Relaxed surfaces of ScHV4C4 (I4/m)

Miller indices refer to the conventional cell with roughly a = 6.8 Å, c = 4.2 Å. A slab's termination, or an adsorbate's site, needn't be the most stable one. Unless it was free, the lattice is the bulk crystal's, which may come from another functional.

A (310) slab (20 C, 5 H, 5 Sc and 20 V atoms), relaxed in r2SCAN:
50
Lattice="4.1152 0 0 2.0576 10.7517 0 0 0 23.9407" pbc="T T F"
H 2.058 2.701 7.146
Sc 4.115 2.184 7.45
C 4.115 4.412 7.634
C 4.115 8.543 7.61
C 2.058 10.663 7.574
C 2.058 6.474 7.729
V 2.058 4.543 7.798
V 2.058 8.504 7.778
V 4.115 10.441 7.818
V 4.115 6.492 7.949
H 2.058 8.45 9.589
V 4.115 0.23 9.715
V 4.115 4.227 9.654
C 2.058 0.058 9.757
C 4.115 2.165 9.752
C 2.058 4.292 9.756
V 2.058 6.258 9.942
C 4.115 6.366 9.892
Sc 4.115 8.578 9.876
V 2.058 2.206 9.997
V 4.115 10.695 11.701
C 2.058 10.732 11.829
C 2.058 2.075 11.933
V 4.115 1.944 11.98
Sc 2.058 4.301 11.97
H 4.115 4.301 11.97
C 2.058 6.527 12.008
V 4.115 6.658 11.96
C 4.115 8.621 12.112
V 2.058 8.658 12.239
V 2.058 6.396 13.943
C 4.115 2.236 14.049
V 2.058 2.344 13.998
Sc 4.115 0.023 14.065
C 2.058 4.31 14.184
C 4.115 6.436 14.188
V 4.115 8.372 14.225
C 2.058 8.544 14.184
V 4.115 4.374 14.286
H 2.058 0.151 14.352
V 4.115 2.11 15.992
V 2.058 4.058 16.143
V 2.058 8.912 16.123
V 2.058 0.097 16.162
C 2.058 2.127 16.212
C 4.115 0.059 16.33
C 4.115 4.189 16.306
C 4.115 8.69 16.367
Sc 4.115 6.418 16.491
H 2.058 5.901 16.795

A (001) slab (24 C, 6 H, 6 Sc and 24 V atoms), relaxed in r2SCAN:
60
Lattice="6.7999 0 0 0 6.7999 0 0 0 25.1881" pbc="T T F"
Sc 0 0 7.232
C 4.668 0.743 7.369
C 0.743 2.132 7.369
H 3.4 3.4 7.416
C 6.057 4.668 7.369
C 2.132 6.057 7.369
V 2.62 1.174 7.585
V 5.626 2.62 7.585
V 1.174 4.18 7.585
V 4.18 5.626 7.585
H 0 0 9.465
V 4.609 0.763 9.524
C 2.674 1.286 9.512
V 0.763 2.191 9.524
C 5.514 2.674 9.512
Sc 3.4 3.4 9.521
C 1.286 4.126 9.512
V 6.037 4.609 9.524
C 4.126 5.514 9.512
V 2.191 6.037 9.524
V 2.599 1.169 11.544
V 5.63 2.599 11.544
V 1.169 4.201 11.544
V 4.201 5.63 11.544
Sc 0 0 11.58
C 4.694 0.716 11.57
C 0.716 2.105 11.57
H 3.4 3.4 11.571
C 6.084 4.694 11.57
C 2.105 6.084 11.57
H 0 0 13.617
V 4.569 0.801 13.644
C 2.684 1.294 13.619
V 0.801 2.231 13.644
C 5.505 2.684 13.619
Sc 3.4 3.4 13.608
C 1.294 4.115 13.619
V 5.999 4.569 13.644
C 4.115 5.505 13.619
V 2.231 5.999 13.644
Sc 0 0 15.667
C 4.686 0.726 15.676
V 2.637 1.209 15.664
C 0.726 2.114 15.676
V 5.59 2.637 15.664
H 3.4 3.4 15.723
V 1.209 4.163 15.664
C 6.074 4.686 15.676
V 4.163 5.59 15.664
C 2.114 6.074 15.676
V 4.574 0.78 17.603
V 0.78 2.226 17.603
V 6.02 4.574 17.603
V 2.226 6.02 17.603
H 0 0 17.772
C 2.657 1.268 17.819
C 5.532 2.657 17.819
C 1.268 4.143 17.819
C 4.143 5.532 17.819
Sc 3.4 3.4 17.956

A (110) slab (24 C, 6 H, 6 Sc and 24 V atoms), relaxed in r2SCAN:
60
Lattice="4.1152 0 0 0 9.6166 0 0 0 29.3249" pbc="T T F"
H 2.058 0.724 7.201
Sc 0 0.166 7.457
C 2.058 6.888 8.315
C 0 2.019 8.433
V 0 6.944 8.565
V 2.058 2.027 8.666
C 2.058 3.801 9.392
C 0 8.67 9.376
V 0 3.712 9.586
V 2.058 8.599 9.605
V 2.058 5.743 9.944
C 0 5.793 10.138
V 0 0.935 10.241
C 2.058 0.971 10.31
V 0 7.483 11.231
V 2.058 2.693 11.339
C 0 2.82 11.298
C 2.058 7.618 11.256
H 0 9.611 11.977
H 2.058 4.514 12.22
Sc 0 4.836 12.194
Sc 2.058 0.003 12.277
C 0 6.816 13.217
C 2.058 1.986 13.26
V 0 2.157 13.279
V 2.058 6.978 13.272
C 0 3.846 14.228
C 2.058 8.628 14.276
V 2.058 3.804 14.376
V 0 8.605 14.452
V 2.058 1.004 14.949
V 0 5.82 14.873
C 2.058 5.797 15.048
C 0 0.963 15.096
V 0 2.651 16.046
C 2.058 2.822 16.065
V 2.058 7.447 16.053
C 0 7.609 16.108
Sc 2.058 4.806 17.048
H 2.058 0.294 17.105
Sc 0 9.589 17.131
H 0 4.814 17.348
C 0 1.988 18.027
V 2.058 2.115 17.986
C 2.058 6.806 18.069
V 0 6.942 18.093
C 2.058 3.837 19.015
V 0 3.873 19.084
C 0 8.632 19.187
V 2.058 8.682 19.381
V 0 1.096 19.739
V 2.058 5.826 19.72
C 2.058 1.007 19.933
C 0 5.755 19.949
V 2.058 2.781 20.659
V 0 7.481 20.76
C 0 2.789 20.892
C 2.058 7.537 21.01
Sc 0 4.643 21.868
H 2.058 4.084 22.124

A (100) slab (16 C, 4 H, 4 Sc and 16 V atoms), relaxed in r2SCAN:
40
Lattice="4.1152 0 0 0 6.7999 0 0 0 27.6973" pbc="T T F"
C 0 0.693 7.477
V 2.058 0.561 7.698
C 2.058 5.506 7.997
H 0 3.795 8.151
V 0 5.642 8.179
Sc 2.058 3.441 8.558
C 2.058 1.333 9.457
V 0 1.177 9.564
V 2.058 5.984 10.057
C 0 6.107 10.092
C 2.058 4.084 10.773
V 0 4.19 10.983
V 2.058 2.238 11.283
C 0 2.102 11.422
H 2.058 6.56 11.926
Sc 0 6.791 12.168
V 2.058 4.561 12.934
C 0 4.681 12.865
V 0 2.583 13.288
C 2.058 2.671 13.431
C 0 0.729 14.266
V 2.058 0.817 14.409
C 2.058 5.519 14.832
V 0 5.639 14.763
Sc 2.058 3.409 15.529
H 0 3.64 15.772
C 2.058 1.298 16.276
V 0 1.162 16.414
V 2.058 6.01 16.714
C 0 6.116 16.925
C 2.058 4.093 17.606
V 0 4.216 17.641
V 2.058 2.223 18.133
C 0 2.066 18.24
Sc 0 6.759 19.139
V 2.058 4.558 19.519
H 2.058 6.405 19.547
C 0 4.694 19.7
V 0 2.839 19.999
C 2.058 2.707 20.22
